Relaxed point defects in Ga2SiTe (I-42d)

Each is one defect in a periodic cell, named by the atoms that it adds and removes. Nearby atoms may have rearranged, and its site needn't be the most stable one. Unless it was free, the lattice is the bulk crystal's, which may come from another functional.

Ru in place of one Ga atom (Ga23RuSi12Te12, atomic moments summing to 0.8 μB), relaxed in HSE06:
48
Lattice="2.9537 -8.8612 -5.9137 2.9537 8.8612 -5.9137 8.8612 -2.9537 5.9137" pbc="T T T"
Si 5.979 2.765 -8.972
Si 5.918 -2.933 -8.898
Te 8.758 -0.041 -8.864
Ga 4.404 -4.087 -7.453
Ga 4.458 1.725 -7.399
Ga 7.364 -1.816 -7.348
Te 5.844 -5.862 -5.983
Si 8.858 -2.98 -5.885
Te 5.906 -0.021 -5.895
Te 11.784 -0.018 -5.912
Si 2.989 2.967 -5.941
Si 3.05 -8.687 -5.791
Ga 4.159 4.45 -4.452
Ru 4.392 -7.356 -4.44
Ga 7.632 -4.452 -4.427
Ga 13.627 -4.342 -4.409
Ga 4.119 -1.488 -4.429
Ga 10.034 -1.492 -4.405
Ga 7.674 1.481 -4.433
Si 8.827 -5.933 -2.967
Te 5.89 -2.956 -2.958
Si 2.96 0.021 -2.964
Te 5.924 2.986 -2.966
Te 11.786 -2.968 -2.926
Si 8.863 0.014 -2.948
Ga 10.389 -10.585 -1.46
Ga 7.36 -7.128 -1.484
Ga 4.42 -4.775 -1.529
Ga 10.279 -4.735 -1.461
Ga 7.369 -1.169 -1.473
Ga 4.427 1.227 -1.495
Ga 10.368 1.212 -1.49
Ga 1.495 -1.12 -1.43
Ga 7.402 4.721 -1.448
Si 5.909 -5.906 -0.007
Si 11.802 -5.906 -0.019
Te 2.972 -2.957 -0.028
Te 8.843 -2.936 0.008
Si 5.89 0.03 -0.006
Te 8.918 2.982 0.011
Ga 10.683 -7.464 1.435
Ga 7.097 -4.435 1.492
Ga 4.714 -1.459 1.486
Ga 10.646 -1.459 1.459
Ga 7.105 1.501 1.459
Te 8.861 0.027 2.927
Te 8.927 -5.89 2.976
Si 5.93 -2.941 2.993

Ru in place of one Ga atom (Ga23RuSi12Te12, charge -1), relaxed in HSE06:
48
Lattice="2.9537 -8.8612 -5.9137 2.9537 8.8612 -5.9137 8.8612 -2.9537 5.9137" pbc="T T T"
Si 5.904 -2.887 -8.928
Te 8.694 -0.082 -8.798
Ga 4.357 -4.027 -7.528
Ga 4.486 1.762 -7.42
Ga 7.351 -1.855 -7.31
Te 5.833 -5.778 -6.107
Si 8.854 -3.006 -5.853
Te 5.891 -0.028 -5.882
Te 11.784 -0.032 -5.895
Si 2.988 2.968 -5.95
Si 3.133 -8.563 -5.709
Ru 4.604 -7.314 -4.456
Ga 13.665 -4.269 -4.454
Ga 4.143 4.465 -4.457
Ga 7.598 -4.485 -4.436
Ga 4.097 -1.5 -4.437
Ga 10.033 -1.505 -4.385
Ga 7.673 1.475 -4.432
Si 3.101 -6.219 -3.127
Si 8.788 -5.965 -2.963
Te 5.865 -2.974 -2.96
Si 2.93 0.004 -2.971
Te 5.922 2.991 -2.973
Te 11.782 -2.98 -2.905
Si 8.848 0.005 -2.934
Si 8.881 5.93 -2.907
Ga 7.332 -7.17 -1.467
Ga 4.379 -4.828 -1.547
Ga 10.245 -4.75 -1.467
Ga 7.328 -1.175 -1.471
Ga 4.395 1.235 -1.516
Ga 10.357 1.22 -1.487
Ga 10.42 -10.625 -1.425
Ga 1.451 -1.076 -1.39
Ga 7.399 4.721 -1.44
Si 5.901 -5.906 -0.006
Si 11.768 -5.924 -0.02
Te 2.961 -2.961 -0.037
Te 8.818 -2.937 0.009
Si 5.836 0.023 -0.005
Te 8.912 2.986 0.026
Ga 10.642 -1.458 1.448
Ga 7.077 1.492 1.445
Ga 10.72 -7.521 1.473
Ga 7.077 -4.443 1.51
Ga 4.666 -1.457 1.522
Te 8.839 0.024 2.904
Te 8.927 -5.884 2.985

Ru in place of one Ga atom (Ga23RuSi12Te12, charge -2, atomic moments summing to 0.7 μB), relaxed in HSE06:
48
Lattice="2.9537 -8.8612 -5.9137 2.9537 8.8612 -5.9137 8.8612 -2.9537 5.9137" pbc="T T T"
Si 6.014 2.592 -9.042
Si 5.906 -2.862 -8.916
Te 8.768 0 -8.817
Ga 4.418 -4.065 -7.48
Ga 7.396 -1.785 -7.355
Ga 4.442 1.791 -7.404
Te 5.936 -5.795 -6.058
Si 8.873 -2.959 -5.874
Te 5.889 -0.014 -5.886
Te 11.819 -0.023 -5.899
Si 3.056 -8.531 -5.709
Ru 4.546 -7.304 -4.486
Ga 13.649 -4.271 -4.476
Ga 4.132 4.49 -4.455
Ga 7.659 -4.455 -4.448
Ga 4.109 -1.499 -4.423
Ga 10.059 -1.48 -4.403
Ga 7.682 1.477 -4.443
Si 8.81 -5.957 -2.961
Te 5.869 -3.002 -2.957
Si 2.925 -0.001 -2.956
Te 5.916 2.983 -2.991
Si 8.846 5.91 -2.955
Te 11.777 -2.976 -2.902
Si 8.844 -0.002 -2.94
Ga 4.348 -4.88 -1.554
Ga 7.355 -7.17 -1.469
Ga 10.281 -4.768 -1.464
Ga 7.329 -1.197 -1.478
Ga 4.408 1.226 -1.507
Ga 10.332 1.226 -1.483
Ga 7.383 4.718 -1.458
Ga 10.358 -10.683 -1.441
Ga 1.405 -1.037 -1.366
Te 2.94 -2.949 -0.053
Si 5.914 -5.913 -0.02
Si 11.797 -5.943 -0.003
Te 8.833 -2.95 0.01
Si 5.843 -0.004 -0.004
Si 11.815 0.032 -0.01
Te 8.87 2.969 0.023
Ga 10.738 -7.54 1.493
Ga 7.076 -4.458 1.506
Ga 4.642 -1.458 1.52
Ga 10.634 -1.451 1.474
Ga 7.076 1.466 1.455
Te 8.837 0.013 2.941
Te 8.914 -5.884 2.99

Ru in place of one Ga atom (Ga23RuSi12Te12, charge -3), relaxed in HSE06:
48
Lattice="2.9537 -8.8612 -5.9137 2.9537 8.8612 -5.9137 8.8612 -2.9537 5.9137" pbc="T T T"
Si 6.054 2.556 -9.023
Si 5.934 -2.832 -8.899
Te 8.804 0.088 -8.807
Ga 4.487 -4.076 -7.438
Ga 7.443 -1.726 -7.37
Ga 4.45 1.823 -7.39
Te 5.944 -5.825 -5.971
Si 2.975 -2.997 -5.903
Si 8.902 -2.919 -5.878
Te 5.901 -0.003 -5.87
Si 2.956 3.01 -5.905
Si 3.021 -8.511 -5.745
Ru 4.509 -7.359 -4.5
Ga 7.696 -4.435 -4.47
Ga 13.677 -4.252 -4.475
Ga 4.144 4.526 -4.451
Ga 4.129 -1.5 -4.398
Ga 10.097 -1.46 -4.405
Ga 7.705 1.48 -4.431
Si 8.826 -5.94 -2.964
Te 5.914 2.987 -2.986
Si 8.815 5.907 -2.985
Te 5.878 -3.032 -2.942
Te 11.799 -2.966 -2.888
Si 2.931 0.003 -2.939
Si 8.852 -0.014 -2.931
Ga 10.321 -10.707 -1.46
Ga 7.379 -7.146 -1.463
Ga 4.334 -4.911 -1.514
Ga 10.314 -4.782 -1.459
Ga 7.333 -1.217 -1.474
Ga 4.401 1.236 -1.476
Ga 10.328 1.229 -1.476
Ga 7.382 4.721 -1.46
Ga 1.378 -1.01 -1.365
Te 2.928 -2.902 -0.058
Te 8.917 -8.889 0.01
Si 5.943 -5.912 -0.006
Te 8.858 -2.953 0.022
Si 5.855 -0.009 0.003
Te 8.864 2.966 0.027
Ga 10.8 -7.588 1.483
Ga 7.089 -4.46 1.52
Ga 4.617 -1.433 1.527
Ga 10.654 -1.434 1.496
Ga 7.091 1.458 1.467
Te 8.926 -5.901 2.983
Te 8.859 0.015 2.971

C in place of one Ga atom (CGa23Si12Te12, charge +1), loosely relaxed in r2SCAN:
48
Lattice="2.9537 -8.8612 -5.9137 2.9537 8.8612 -5.9137 8.8612 -2.9537 5.9137" pbc="T T T"
Si 5.912 -3.019 -8.855
Ga 4.535 1.704 -7.504
Ga 4.358 -4.174 -7.384
Ga 7.331 -1.757 -7.409
Si 8.834 -2.963 -5.959
Te 11.721 -0.002 -5.952
Si 3.062 2.955 -6.012
Te 5.881 -0.032 -5.888
Si 8.836 2.974 -5.896
Te 5.636 -6.083 -5.744
Si 3.144 -8.606 -5.619
Ga 4.166 4.416 -4.459
C 4.165 -7.399 -4.43
Ga 7.595 -4.425 -4.445
Ga 4.09 -1.498 -4.411
Ga 9.974 -1.496 -4.419
Ga 7.651 1.477 -4.423
Ga 13.641 -4.354 -4.317
Si 3.135 -6.198 -3.241
Te 5.644 -8.705 -3.139
Si 8.839 -5.886 -2.988
Te 11.762 -2.966 -2.95
Te 5.893 -2.931 -2.953
Si 2.925 0.014 -2.959
Si 8.867 0.031 -2.945
Te 5.895 2.969 -2.913
Ga 4.466 -4.841 -1.621
Ga 7.318 -7.031 -1.52
Ga 10.275 -4.717 -1.463
Ga 7.391 -1.155 -1.467
Ga 4.404 1.145 -1.466
Ga 10.393 1.214 -1.501
Ga 7.409 4.718 -1.456
Ga 10.431 -10.578 -1.352
Ga 1.517 -1.081 -1.333
Si 11.775 -5.9 -0.012
Te 2.995 -3.009 -0.041
Te 8.851 -2.932 0.002
Si 5.927 0.045 0.004
Te 8.948 3.008 0.013
Ga 10.671 -7.496 1.393
Ga 10.692 -1.457 1.41
Ga 7.096 -4.406 1.506
Ga 4.765 -1.473 1.466
Ga 7.119 1.531 1.468
Te 8.867 0.005 2.912
Te 8.932 -5.858 3.006
Si 5.968 -2.92 3.049

C in place of one Ga atom (CGa23Si12Te12, charge -1, atomic moments summing to 1 μB), loosely relaxed in r2SCAN:
48
Lattice="2.9537 -8.8612 -5.9137 2.9537 8.8612 -5.9137 8.8612 -2.9537 5.9137" pbc="T T T"
Si 5.858 2.712 -9.106
Si 5.958 -2.939 -8.867
Ga 7.489 -1.741 -7.451
Ga 4.431 1.732 -7.409
Ga 4.535 -4.145 -7.347
Te 5.894 -5.925 -5.859
Si 3 -2.942 -5.916
Si 8.907 -2.939 -5.937
Te 5.925 -0.014 -5.926
Si 2.996 2.976 -5.933
Si 2.94 -8.607 -5.675
Ga 7.706 -4.45 -4.514
Ga 7.694 1.484 -4.467
Ga 4.177 4.472 -4.469
C 3.425 -7.369 -4.434
Ga 13.599 -4.396 -4.382
Ga 4.136 -1.463 -4.394
Ga 10.057 -1.463 -4.445
Te 5.868 -8.859 -3.078
Si 8.861 -5.905 -2.975
Te 5.94 -2.964 -2.987
Si 8.892 0.028 -2.97
Te 5.953 2.993 -2.981
Te 11.776 -2.975 -2.94
Si 3 0.059 -2.912
Ga 4.455 -4.891 -1.674
Ga 7.351 -7.161 -1.576
Ga 10.366 -10.597 -1.464
Ga 10.329 -4.757 -1.46
Ga 7.402 -1.164 -1.486
Ga 10.387 1.219 -1.498
Ga 7.441 4.744 -1.481
Ga 4.463 1.283 -1.435
Ga 1.537 -0.991 -1.288
Si 5.933 -5.933 -0.066
Te 3.01 -3.006 -0.088
Te 8.843 -8.831 -0.029
Te 8.889 -2.938 0.003
Si 5.929 0.01 -0.004
Te 8.905 2.964 0.002
Ga 7.105 -4.441 1.447
Ga 10.638 -7.376 1.451
Ga 4.749 -1.461 1.514
Ga 10.678 -1.448 1.489
Ga 7.115 1.48 1.485
Si 5.969 -2.958 2.947
Te 8.92 -5.805 3.017
Te 8.904 0.027 2.971

C in place of one Ga atom (CGa23Si12Te12, atomic moments summing to 0.5 μB), loosely relaxed in r2SCAN:
48
Lattice="2.9537 -8.8612 -5.9137 2.9537 8.8612 -5.9137 8.8612 -2.9537 5.9137" pbc="T T T"
Si 5.945 -2.961 -8.858
Te 8.847 -0.081 -8.887
Ga 4.554 1.719 -7.541
Ga 4.373 -4.128 -7.418
Ga 7.466 -1.82 -7.388
Si 3.086 2.952 -6.018
Si 8.837 -3.063 -5.88
Te 5.925 -0.043 -5.934
Te 11.768 -0.047 -5.88
Si 8.858 2.925 -5.941
Te 5.544 -6.042 -5.764
Si 3.099 -8.493 -5.688
C 3.842 -7.027 -4.759
Ga 4.164 4.451 -4.473
Ga 7.591 -4.489 -4.369
Ga 4.116 -1.479 -4.45
Ga 9.974 -1.529 -4.397
Ga 7.646 1.479 -4.434
Ga 13.697 -4.27 -4.324
Si 3.078 -6.098 -3.306
Te 5.903 -2.915 -2.953
Si 2.943 0.018 -2.98
Si 8.805 -5.959 -2.914
Te 11.761 -2.973 -2.926
Si 8.862 0.032 -2.947
Te 5.878 2.96 -2.903
Si 8.908 5.863 -2.904
Ga 4.478 -4.848 -1.653
Ga 7.331 -7.223 -1.486
Ga 10.248 -4.714 -1.456
Ga 7.377 -1.126 -1.453
Ga 10.395 1.202 -1.493
Ga 10.38 -10.617 -1.439
Ga 4.392 1.129 -1.444
Ga 7.425 4.683 -1.426
Ga 1.536 -1.024 -1.32
Te 3.015 -2.998 -0.051
Si 11.771 -5.883 -0.027
Te 8.836 -2.926 0.013
Te 8.982 2.995 0.05
Si 5.905 0.026 0.055
Ga 10.615 -7.389 1.441
Ga 10.696 -1.449 1.401
Ga 7.087 -4.462 1.491
Ga 7.116 1.535 1.487
Ga 4.766 -1.485 1.57
Te 8.873 0.003 2.906
Te 8.915 -5.831 3.025

C in place of one Ga atom (CGa23Si12Te12, charge +1), loosely relaxed in HSE06:
48
Lattice="2.9537 -8.8612 -5.9137 2.9537 8.8612 -5.9137 8.8612 -2.9537 5.9137" pbc="T T T"
Si 5.91 -3.023 -8.854
Ga 4.528 1.705 -7.507
Ga 4.361 -4.185 -7.378
Ga 7.324 -1.744 -7.411
Si 8.824 -2.966 -5.963
Te 11.725 0.002 -5.956
Si 3.059 2.958 -6.01
Te 5.879 -0.026 -5.893
Si 8.833 2.975 -5.894
Te 5.621 -6.1 -5.725
Si 3.146 -8.61 -5.622
Ga 4.177 4.422 -4.463
C 4.181 -7.402 -4.435
Ga 7.583 -4.426 -4.441
Ga 4.096 -1.497 -4.417
Ga 9.982 -1.501 -4.426
Ga 7.643 1.474 -4.42
Ga 13.637 -4.35 -4.314
Te 5.626 -8.683 -3.158
Si 3.138 -6.202 -3.243
Si 8.838 -5.887 -2.99
Te 5.89 -2.923 -2.95
Si 2.923 0.011 -2.961
Te 11.759 -2.962 -2.945
Si 8.871 0.025 -2.948
Te 5.887 2.966 -2.909
Ga 4.467 -4.837 -1.626
Ga 7.314 -7.032 -1.522
Ga 10.273 -4.71 -1.461
Ga 7.397 -1.161 -1.463
Ga 4.402 1.144 -1.464
Ga 10.395 1.223 -1.504
Ga 7.409 4.71 -1.456
Ga 10.434 -10.572 -1.355
Ga 1.523 -1.087 -1.33
Te 3.01 -3.009 -0.051
Si 11.774 -5.903 -0.012
Te 8.851 -2.929 0.012
Si 5.927 0.041 0.007
Te 8.956 3.011 0.016
Ga 10.67 -7.498 1.396
Ga 10.685 -1.452 1.415
Ga 7.107 -4.415 1.514
Ga 4.755 -1.477 1.464
Ga 7.129 1.532 1.465
Te 8.864 0.006 2.91
Te 8.945 -5.855 3.009
Si 5.968 -2.918 3.048

C in place of one Ga atom (CGa23Si12Te12, atomic moments summing to 0.5 μB), loosely relaxed in HSE06:
48
Lattice="2.9537 -8.8612 -5.9137 2.9537 8.8612 -5.9137 8.8612 -2.9537 5.9137" pbc="T T T"
Si 5.948 -2.964 -8.853
Te 8.817 -0.055 -8.91
Ga 4.546 1.721 -7.54
Ga 4.381 -4.139 -7.41
Ga 7.473 -1.807 -7.394
Si 3.079 2.955 -6.014
Si 8.828 -3.066 -5.879
Te 5.928 -0.039 -5.944
Te 11.783 -0.048 -5.884
Si 8.86 2.921 -5.944
Te 5.536 -6.047 -5.756
Si 3.099 -8.499 -5.691
C 3.847 -7.027 -4.762
Ga 4.124 -1.477 -4.46
Ga 4.172 4.454 -4.474
Ga 7.585 -4.493 -4.359
Ga 9.983 -1.527 -4.407
Ga 7.637 1.479 -4.435
Ga 13.698 -4.273 -4.322
Si 3.078 -6.097 -3.302
Si 2.944 0.015 -2.982
Si 8.862 0.027 -2.952
Si 8.807 -5.969 -2.914
Te 11.763 -2.971 -2.928
Te 5.898 -2.911 -2.949
Te 5.871 2.959 -2.902
Si 8.91 5.858 -2.908
Ga 4.475 -4.843 -1.649
Ga 7.326 -7.242 -1.492
Ga 10.25 -4.709 -1.458
Ga 10.393 1.21 -1.497
Ga 10.383 -10.615 -1.444
Ga 7.378 -1.13 -1.45
Ga 4.396 1.129 -1.446
Ga 7.422 4.677 -1.425
Ga 1.548 -1.031 -1.313
Si 11.77 -5.889 -0.028
Te 3.025 -2.993 -0.049
Te 8.837 -2.922 0.017
Te 8.989 2.999 0.048
Si 5.899 0.018 0.061
Ga 10.607 -7.389 1.447
Ga 10.686 -1.443 1.409
Ga 7.101 -4.471 1.492
Ga 7.125 1.536 1.476
Ga 4.747 -1.48 1.586
Te 8.87 0.011 2.908
Te 8.925 -5.822 3.035

C in place of one Ga atom (CGa23Si12Te12, charge -1, atomic moments summing to 1 μB), loosely relaxed in HSE06:
48
Lattice="2.9537 -8.8612 -5.9137 2.9537 8.8612 -5.9137 8.8612 -2.9537 5.9137" pbc="T T T"
Si 5.848 2.721 -9.096
Si 5.956 -2.934 -8.87
Ga 7.499 -1.734 -7.459
Ga 4.433 1.729 -7.395
Ga 4.558 -4.154 -7.336
Si 3.005 -2.949 -5.921
Si 8.903 -2.941 -5.932
Te 5.932 -0.021 -5.929
Si 2.987 2.976 -5.927
Te 5.884 -5.945 -5.841
Si 2.933 -8.611 -5.688
Ga 7.695 -4.462 -4.523
Ga 10.069 -1.461 -4.451
Ga 7.687 1.485 -4.468
Ga 4.183 4.473 -4.467
C 3.386 -7.365 -4.437
Ga 13.594 -4.393 -4.386
Ga 4.145 -1.467 -4.399
Te 5.849 -8.835 -3.092
Si 8.857 -5.91 -2.977
Te 5.942 -2.966 -2.991
Si 8.89 0.024 -2.974
Te 5.95 2.99 -2.981
Te 11.78 -2.968 -2.932
Si 3.01 0.062 -2.915
Ga 4.457 -4.885 -1.674
Ga 7.349 -7.181 -1.582
Ga 10.363 -10.593 -1.476
Ga 10.329 -4.756 -1.463
Ga 7.404 -1.173 -1.486
Ga 10.386 1.226 -1.503
Ga 7.437 4.74 -1.486
Ga 4.46 1.298 -1.428
Ga 1.561 -0.989 -1.278
Si 5.936 -5.94 -0.072
Te 3.021 -3.002 -0.083
Te 8.861 -8.83 -0.026
Te 8.889 -2.941 0.003
Si 5.924 0.004 -0.006
Te 8.907 2.965 0.003
Ga 7.118 -4.452 1.447
Ga 10.633 -7.37 1.456
Ga 4.734 -1.451 1.524
Ga 10.663 -1.448 1.496
Ga 7.12 1.477 1.482
Si 5.968 -2.963 2.936
Te 8.93 -5.797 3.028
Te 8.909 0.041 2.977

Mo in place of one Ga atom (Ga23MoSi12Te12, charge +3), loosely relaxed in r2SCAN:
48
Lattice="2.9537 -8.8612 -5.9137 2.9537 8.8612 -5.9137 8.8612 -2.9537 5.9137" pbc="T T T"
Si 5.919 -2.985 -8.893
Te 8.84 -0.058 -8.88
Ga 4.329 -4.075 -7.479
Ga 4.428 1.698 -7.405
Ga 7.3 -1.832 -7.333
Si 2.986 2.99 -5.952
Te 5.841 -5.94 -5.876
Si 8.858 -2.973 -5.919
Te 5.885 -0.019 -5.896
Te 11.734 -0.002 -5.911
Si 8.839 2.961 -5.9
Si 2.969 -8.776 -5.82
Ga 4.175 4.435 -4.469
Mo 4.301 -7.385 -4.381
Ga 7.694 -4.382 -4.377
Ga 13.525 -4.435 -4.382
Ga 4.123 -1.491 -4.411
Ga 9.995 -1.492 -4.407
Ga 7.661 1.474 -4.438
Si 2.95 -5.911 -3.007
Si 8.862 -5.929 -2.967
Te 11.77 -2.967 -2.954
Te 5.897 -2.94 -2.952
Si 2.948 0.039 -2.974
Te 5.902 2.972 -2.962
Si 8.843 0.02 -2.945
Si 8.889 5.864 -2.932
Ga 4.504 1.143 -1.553
Ga 10.307 -10.557 -1.47
Ga 7.39 -7.046 -1.458
Ga 4.451 -4.704 -1.492
Ga 10.286 -4.717 -1.472
Ga 1.52 -1.154 -1.464
Ga 7.398 -1.199 -1.477
Ga 10.35 1.195 -1.505
Ga 7.382 4.71 -1.473
Si 11.793 -5.893 -0.002
Te 2.978 -2.939 -0.004
Te 8.863 -2.942 0.011
Si 5.944 0.041 0.009
Te 8.889 2.968 -0.02
Ga 10.573 -7.384 1.416
Ga 4.83 -1.524 1.424
Ga 10.659 -1.451 1.436
Ga 7.126 -4.442 1.478
Ga 7.14 1.509 1.477
Te 8.872 -0.004 2.932
Te 8.888 -5.895 2.982

Mo in place of one Ga atom (Ga23MoSi12Te12, charge +1, atomic moments summing to 1.7 μB), loosely relaxed in r2SCAN:
48
Lattice="2.9537 -8.8612 -5.9137 2.9537 8.8612 -5.9137 8.8612 -2.9537 5.9137" pbc="T T T"
Si 5.901 -2.97 -8.888
Si 5.881 2.932 -8.889
Te 8.893 -0.087 -8.842
Ga 4.368 -4.106 -7.435
Ga 4.416 1.718 -7.384
Ga 7.324 -1.832 -7.344
Si 2.953 -8.799 -5.873
Te 5.923 -5.87 -5.946
Si 8.866 -2.96 -5.906
Te 5.898 -0.016 -5.904
Te 11.772 -0.002 -5.914
Si 2.965 2.97 -5.935
Si 8.843 2.965 -5.916
Mo 4.316 -7.374 -4.398
Ga 7.693 -4.394 -4.384
Ga 13.566 -4.417 -4.406
Ga 4.125 -1.483 -4.423
Ga 10.023 -1.473 -4.418
Ga 7.667 1.482 -4.434
Ga 4.144 4.432 -4.449
Si 8.859 -5.913 -2.956
Te 11.783 -2.962 -2.953
Te 5.9 -2.94 -2.95
Si 2.955 0.018 -2.967
Si 8.856 0.017 -2.96
Te 5.903 2.967 -2.968
Si 8.869 5.885 -2.937
Ga 10.326 -10.585 -1.485
Ga 7.392 -7.065 -1.458
Ga 4.427 -4.713 -1.492
Ga 10.306 -4.718 -1.46
Ga 7.392 -1.172 -1.477
Ga 1.485 -1.149 -1.474
Ga 4.468 1.161 -1.511
Ga 10.349 1.194 -1.495
Ga 7.38 4.711 -1.465
Si 11.806 -5.889 -0.007
Te 2.944 -2.947 -0.015
Te 8.852 -2.944 0.006
Si 5.929 0.016 -0.003
Te 8.879 2.959 -0.008
Ga 10.618 -7.396 1.425
Ga 4.772 -1.517 1.43
Ga 7.098 -4.435 1.478
Ga 10.641 -1.466 1.46
Ga 7.098 1.498 1.474
Te 8.851 0.008 2.935
Te 8.883 -5.899 2.96

Mo in place of one Ga atom (Ga23MoSi12Te12, charge -1), loosely relaxed in r2SCAN:
48
Lattice="2.9537 -8.8612 -5.9137 2.9537 8.8612 -5.9137 8.8612 -2.9537 5.9137" pbc="T T T"
Si 5.888 -2.925 -8.901
Te 8.847 -0.029 -8.87
Ga 4.422 -4.093 -7.419
Ga 7.36 -1.791 -7.386
Ga 4.425 1.772 -7.407
Si 2.982 -8.735 -5.877
Te 5.922 -5.867 -5.949
Si 8.855 -2.938 -5.906
Te 5.888 0.002 -5.916
Te 11.787 0.002 -5.932
Ga 13.592 -4.366 -4.458
Ga 7.674 1.493 -4.454
Ga 4.123 4.46 -4.456
Mo 4.347 -7.36 -4.439
Ga 7.685 -4.414 -4.426
Ga 4.123 -1.473 -4.43
Ga 10.037 -1.457 -4.435
Si 2.983 -5.999 -3.025
Si 8.845 -5.913 -2.959
Te 5.899 -2.95 -2.958
Si 2.953 0.018 -2.961
Si 8.851 0.021 -2.967
Te 5.901 2.978 -2.983
Te 11.776 -2.946 -2.945
Ga 10.333 -10.623 -1.506
Ga 7.376 -7.099 -1.473
Ga 4.38 -4.74 -1.506
Ga 10.313 -4.735 -1.468
Ga 7.376 -1.169 -1.484
Ga 1.44 -1.134 -1.473
Ga 4.44 1.207 -1.493
Ga 10.341 1.211 -1.498
Ga 7.373 4.737 -1.472
Si 5.896 -5.885 -0.025
Si 11.814 -5.897 -0.01
Te 2.929 -2.936 -0.025
Te 8.843 -2.948 0.002
Si 5.902 0.009 -0.011
Si 11.812 0.019 -0.022
Te 8.854 2.966 -0.011
Ga 10.656 -7.425 1.454
Ga 7.063 -4.427 1.484
Ga 4.704 -1.472 1.465
Ga 10.635 -1.461 1.466
Ga 7.079 1.485 1.467
Te 8.872 -5.9 2.928
Si 5.885 -2.942 2.948
Te 8.847 0.024 2.941

Mo in place of one Ga atom (Ga23MoSi12Te12, charge -3, atomic moments summing to 1.1 μB), loosely relaxed in r2SCAN:
48
Lattice="2.9537 -8.8612 -5.9137 2.9537 8.8612 -5.9137 8.8612 -2.9537 5.9137" pbc="T T T"
Si 5.911 -2.866 -8.898
Si 6.012 2.719 -8.932
Te 8.821 0.012 -8.831
Ga 4.42 -4.051 -7.463
Ga 7.4 -1.781 -7.356
Ga 4.429 1.81 -7.374
Te 5.989 -5.8 -6.034
Si 3.007 -8.662 -5.858
Si 2.956 -2.986 -5.907
Si 8.882 -2.934 -5.875
Te 5.893 -0.008 -5.883
Te 11.826 -0.026 -5.915
Mo 4.454 -7.326 -4.497
Ga 13.658 -4.294 -4.464
Ga 7.706 -4.415 -4.418
Ga 4.117 -1.497 -4.417
Ga 10.06 -1.462 -4.411
Ga 7.706 1.476 -4.44
Ga 4.12 4.49 -4.441
Si 8.823 -5.946 -2.954
Si 2.927 -0.009 -2.963
Te 5.917 2.977 -2.99
Si 8.827 5.912 -2.969
Te 5.877 -3.012 -2.945
Te 11.795 -2.959 -2.909
Si 8.842 -0.012 -2.938
Ga 10.328 -10.661 -1.494
Ga 7.368 -7.124 -1.454
Ga 4.346 -4.825 -1.47
Ga 10.309 -4.787 -1.458
Ga 7.336 -1.2 -1.481
Ga 1.387 -1.104 -1.455
Ga 4.42 1.186 -1.508
Ga 10.325 1.199 -1.48
Ga 7.374 4.736 -1.461
Si 5.921 -5.903 -0.004
Te 8.833 -2.968 0.009
Te 2.91 -2.911 -0.029
Si 5.859 -0.02 -0.007
Si 11.8 0.034 0.01
Te 8.843 2.959 0.007
Ga 10.746 -7.527 1.494
Ga 7.057 -4.458 1.521
Ga 4.655 -1.466 1.509
Ga 10.64 -1.464 1.475
Ga 7.052 1.464 1.454
Te 8.887 -5.944 2.924
Te 8.833 0.016 2.934

Mo in place of one Ga atom (Ga23MoSi12Te12, charge -2, atomic moments summing to 0.6 μB), loosely relaxed in r2SCAN:
48
Lattice="2.9537 -8.8612 -5.9137 2.9537 8.8612 -5.9137 8.8612 -2.9537 5.9137" pbc="T T T"
Si 5.904 -2.872 -8.91
Si 5.978 2.768 -8.934
Te 8.816 -0.031 -8.829
Ga 4.403 -4.048 -7.475
Ga 7.379 -1.8 -7.353
Ga 4.426 1.805 -7.373
Te 5.939 -5.821 -6.054
Si 3.029 -8.652 -5.867
Si 8.87 -2.956 -5.883
Te 5.889 -0.001 -5.904
Te 11.801 -0.016 -5.92
Mo 4.447 -7.319 -4.469
Ga 13.647 -4.3 -4.48
Ga 7.676 -4.438 -4.431
Ga 4.112 -1.488 -4.438
Ga 10.043 -1.466 -4.416
Ga 7.683 1.485 -4.45
Ga 4.117 4.483 -4.449
Si 8.834 -5.932 -2.955
Te 5.88 -2.978 -2.956
Si 2.943 0.008 -2.976
Si 8.847 0.014 -2.953
Te 5.92 2.991 -2.994
Si 8.829 5.919 -2.973
Te 11.794 -2.942 -2.923
Ga 10.338 -10.642 -1.512
Ga 7.375 -7.12 -1.456
Ga 4.35 -4.781 -1.491
Ga 10.311 -4.746 -1.472
Ga 7.348 -1.178 -1.491
Ga 1.404 -1.102 -1.481
Ga 4.431 1.205 -1.524
Ga 10.327 1.222 -1.491
Ga 7.379 4.741 -1.469
Si 5.899 -5.896 -0.017
Si 11.801 -5.923 -0.007
Te 8.828 -2.953 0.002
Te 2.912 -2.921 -0.038
Si 5.865 -0.005 -0.018
Si 11.791 0.041 -0.005
Te 8.854 2.977 0.006
Ga 7.056 1.479 1.444
Ga 10.702 -7.482 1.489
Ga 7.05 -4.444 1.5
Ga 4.668 -1.468 1.484
Ga 10.631 -1.458 1.463
Te 8.875 -5.916 2.922
Te 8.832 0.031 2.92
